Relaxed structures from a DFT study of an O vacancy near the interface of amorphous SiO2 on amorphous InGaZnO4

They can include metastable forms and reference structures, such as a clean host or a free molecule. Learned potentials proposed many of the starting structures, and made any amorphous part.

A reaction's end (Ga20HIn20O149Si35Zn20, charge +1), relaxed in HSE06:
245
Lattice="11 0 0 0 11 0 0 0 26.3236" pbc="T T T"
Si 9.283 10.047 0.129
O 4.695 10.246 0.093
O 7.59 9.912 0.186
O 6.677 1.843 0.391
O 9.694 0.504 0.545
O 4.628 3.701 0.55
O 1.531 7.414 0.525
Zn 0.409 5.728 0.599
Ga 6.242 0.107 0.699
Zn 8.79 2.128 0.653
O 2.149 2.437 0.726
O 2.026 10.363 0.795
In 5.374 5.741 0.882
O 9.497 5.961 1
O 6.604 7.415 1.129
O 9.962 8.974 1.173
In 8.583 7.519 1.861
Ga 0.901 8.657 1.896
Zn 2.978 3.808 1.965
In 1.819 0.929 2.164
O 1.031 4.659 2.209
O 9.018 3.132 2.287
O 6.051 10.772 2.485
O 4.315 5.324 2.653
Zn 4.635 9.3 2.706
O 2.695 8.397 2.823
Ga 10.676 3.537 2.897
O 10.96 7.421 3.085
O 6.036 2.799 3.228
O 0.713 10.166 3.173
O 3.479 10.87 3.236
O 0.426 1.926 3.341
O 3.109 2.476 3.452
Zn 7.879 2.416 3.649
O 8.147 8.499 3.645
Zn 3.633 6.899 3.677
Ga 5.571 4.482 3.775
Zn 7.451 10.268 3.77
In 4.93 1.208 3.869
O 7.041 5.561 3.94
Zn 0.785 5.847 3.913
Ga 2.264 9.783 4.124
O 5.12 8.073 4.215
O 8.536 0.728 4.399
O 10.385 4.449 4.539
In 10.667 0.545 4.705
In 9.945 8.158 4.743
O 2.43 6.077 4.943
Zn 6.849 7.36 4.867
O 5.895 10.599 5.099
Ga 2.582 2.153 5.207
O 1.784 0.482 5.397
In 8.434 4.88 5.376
O 4.815 4.514 5.456
O 7.423 3.049 5.67
O 2.723 8.946 5.681
O 8.621 6.892 5.818
O 10.466 9.8 5.805
O 4.309 1.787 5.863
H 6.233 10.956 5.926
O 0.172 6.985 6.05
Zn 4.807 9.015 6.014
O 1.92 3.528 6.279
Ga 3.222 4.944 6.309
O 10.257 1.803 6.399
Zn 10.92 3.642 6.382
Ga 1.889 7.448 6.43
In 8.207 1.142 6.628
Ga 5.761 3.501 6.732
O 6.313 8.058 6.941
O 9.473 4.753 7.298
In 2.092 10.496 7.266
O 2.977 6.364 7.446
Ga 9.929 6.627 7.434
O 6.168 1.801 7.637
O 6.665 4.919 7.647
O 4.255 10.179 7.589
Ga 4.5 1.016 7.673
Ga 7.602 9.259 7.671
Zn 10.537 9.437 7.727
O 4.049 3.876 7.877
O 1.485 8.612 8.016
O 2.741 1.314 8.145
O 9.148 8.213 8.153
Zn 5.909 6.784 8.421
Zn 10.486 1.648 8.475
O 8.563 2.206 8.533
Ga 2.417 3.068 8.458
O 0.408 10.956 8.531
Ga 8.013 4.031 8.604
O 0.587 3.32 8.757
O 0.304 6.26 8.751
In 2.277 7.052 9.359
O 6.92 9.427 9.427
Ga 6.732 1.546 9.497
O 4.36 7.732 9.46
Ga 10.792 4.766 9.646
O 4.975 0.788 9.72
Zn 4.83 4.169 9.774
In 4.788 9.687 9.758
O 6.625 3.378 9.916
O 8.957 4.937 9.926
O 3.129 3.085 10.245
Zn 0.967 9.834 10.192
O 6.343 6.289 10.383
O 3.515 5.634 10.519
O 2.873 10.209 10.797
O 7.64 0.813 10.898
In 8.345 9.784 10.889
O 10.284 10.492 10.888
In 3.181 1.213 11.065
O 1.399 8.074 11.054
Ga 7.961 5.918 11.195
O 0.556 5.062 11.305
Ga 4.788 6.809 11.278
O 9.79 2.602 11.46
Zn 2.39 4.37 11.501
O 9.006 7.354 11.643
In 7.766 2.746 11.85
Ga 10.588 1.006 11.937
O 1.304 1.661 12.021
O 4.786 8.568 12.027
O 5.732 2.558 12.347
In 0.146 6.983 12.336
O 7.58 4.732 12.549
Zn 10.614 3.926 12.631
In 2.736 8.975 12.768
O 7.58 9.545 12.787
O 4.575 5.789 13.039
O 3.634 1.203 13.115
O 2.47 4.245 13.433
O 2.208 6.931 13.368
O 9.938 0.105 13.463
Zn 8.523 7.961 13.517
Ga 5.78 9.261 13.528
Si 5.154 1.611 13.559
O 5.953 0.196 13.682
O 10.259 5.572 13.652
O 10.411 8.444 13.686
O 1.375 10.177 13.746
Zn 7.924 0.258 13.765
In 5.965 4.314 13.887
Si 3.136 5.691 13.881
In 1.939 2.152 14.031
O 8.251 2.162 13.997
O 10.879 2.739 14.147
Si 10.851 9.923 14.168
O 6.692 7.838 14.395
O 4.11 9.264 14.509
O 5.167 2.626 14.783
Si 9.487 2.599 14.98
Si 9.775 5.512 15.197
O 8.676 6.704 15.416
O 9.109 4.08 15.526
O 6.37 5.389 15.511
O 3.442 5.679 15.464
Si 7.031 6.807 15.622
O 10.382 10.054 15.725
O 2.113 2.068 15.996
O 0.046 5.731 16.147
Si 4.073 9.735 16.084
O 9.729 1.579 16.204
O 5.405 10.618 16.292
O 2.765 10.572 16.485
O 7.91 10.806 16.493
Si 9.516 0.043 16.665
Si 3.607 5.153 16.999
O 6.66 7.477 17.036
Si 2.482 1.041 17.15
O 4.406 3.774 17.058
O 4.214 8.492 17.087
Si 6.523 0.215 17.271
O 6.321 1.813 17.407
O 2.109 4.994 17.608
Si 0.59 5.539 17.643
Si 4.973 2.564 17.937
O 4.474 6.147 17.939
Si 5.265 7.541 17.862
O 3.801 1.454 18.01
O 1.286 0.944 18.227
O 9.943 10.787 18.187
O 0.568 7.014 18.31
O 10.615 4.558 18.492
O 6.456 10.565 18.753
Si 10.94 0.724 19.059
O 10.09 2.081 19.284
O 5.729 8.103 19.314
O 5.363 3.13 19.408
O 2.6 8.105 19.641
Si 10.35 3.589 19.758
Si 1.152 7.39 19.752
Si 5.859 9.616 19.91
O 3.119 4.024 20.421
O 4.338 9.965 20.359
O 0.292 0.043 20.47
O 0.164 8.409 20.522
O 1.333 6.034 20.6
O 0.654 3.519 20.694
Si 4.697 3.861 20.662
O 9.12 4.115 20.697
O 5.254 5.368 20.887
Si 3.33 8.829 20.898
Si 1.775 4.575 21.094
Si 0.61 9.737 21.347
O 6.721 9.746 21.262
O 2.176 9.585 21.74
O 4.053 7.664 21.783
O 4.947 2.997 22.004
Si 5.004 6.399 22.101
Si 8.815 3.946 22.274
O 7.519 3.03 22.517
O 6.47 6.941 22.47
O 1.925 4.678 22.69
O 10.813 9.829 22.728
O 6.062 0.814 22.84
Si 6.738 10.347 22.78
O 8.899 8.027 22.88
Si 6.093 2.409 22.966
O 10.122 3.372 23.026
O 8.544 5.388 23.03
O 8.313 10.589 23.109
Si 7.861 6.859 23.236
O 4.359 5.543 23.351
Si 9.427 9.475 23.423
Si 2.915 5.005 23.899
O 6.068 9.375 23.864
O 5.758 2.845 24.495
Si 10.539 3.38 24.592
O 2.339 6.271 24.746
O 0.71 2.299 24.838
O 2.949 3.632 24.783
O 7.587 6.889 24.847
O 9.693 9.45 25.008
O 2.951 0.854 25.131
O 2.8 9.019 25.083
O 10.866 4.872 25.183
Si 2.224 2.309 25.425
O 9.12 3.111 25.367
In 8.685 5.211 25.62
In 6.168 8.396 25.615
Si 2.725 7.51 25.71
Si 3.103 10.409 25.9
Si 5.925 3.162 26.064
O 4.283 7.227 26.18
O 6.854 4.5 26.295
